Relaxed crystal structures

CaSb2 (Cmcm), relaxed in PBEsol:
{"group": "Cmcm", "cell": {"a": 4.597, "b": 16.637, "c": 4.25}, "sites": [["Ca", "4c", 0, 0.1032, 0.25], ["Sb", "4c", 0, 0.4378, 0.25], ["Sb", "4c", 0, 0.744, 0.25]]}

CaTi3Sb4 (Fmmm), relaxed in PBEsol:
{"group": "Fmmm", "cell": {"a": 5.747, "b": 10.022, "c": 24.098}, "sites": [["Ca", "8i", 0, 0, 0.1955], ["Ti", "8i", 0, 0, 0.4095], ["Ti", "16j", 0.25, 0.25, 0.0942], ["Sb", "8h", 0, 0.3289, 0], ["Sb", "8i", 0, 0, 0.0662], ["Sb", "16m", 0, 0.1604, 0.3144]]}
